Relaxed crystal structures

CaNiO2 (R-3m), relaxed in r2SCAN:
{"group": "R-3m", "cell": {"a": 3.201, "c": 14.933}, "sites": [["Ca", "3a", 0, 0, 0], ["Ni", "3b", 0, 0, 0.5], ["O", "6c", 0, 0, 0.2402]]}

Li2Ca3NiO6 (C2/m), relaxed in r2SCAN:
{"group": "C2/m", "cell": {"a": 5.555, "b": 9.537, "c": 5.266, "beta": 110.89}, "sites": [["Ni", "2a", 0, 0, 0], ["Li", "4g", 0, 0.3346, 0], ["Ca", "2d", 0, 0.5, 0.5], ["Ca", "4h", 0, 0.1724, 0.5], ["O", "4i", 0.7756, 0, 0.218], ["O", "8j", 0.2219, 0.1506, 0.2176]]}

Ca3Fe2O7 (P21), relaxed in r2SCAN:
{"group": "P2_1", "cell": {"a": 5.329, "b": 5.294, "c": 9.965, "beta": 105.49}, "sites": [["Ca", "2a", 0.7462, 0.036, 0.0002], ["Ca", "2a", 0.9239, 0.99, 0.3707], ["Ca", "2a", 0.5539, 0.9897, 0.6301], ["Fe", "2a", 0.3485, 0.0093, 0.1991], ["Fe", "2a", 0.1495, 0.0093, 0.8037], ["O", "2a", 0.1918, 0.0025, 0.9963], ["O", "2a", 0.5632, 0.2881, 0.1726], ["O", "2a", 0.3844, 0.2842, 0.8267], ["O", "2a", 0.1319, 0.7321, 0.2155], ["O", "2a", 0.9204, 0.7353, 0.7843], ["O", "2a", 0.4961, 0.0175, 0.3967], ["O", "2a", 0.0992, 0.016, 0.6081]]}

CaZnO2 (R-3m), relaxed in r2SCAN:
{"group": "R-3m", "cell": {"a": 3.228, "c": 15.349}, "sites": [["Ca", "3a", 0, 0, 0], ["Zn", "3b", 0, 0, 0.5], ["O", "6c", 0, 0, 0.2427]]}
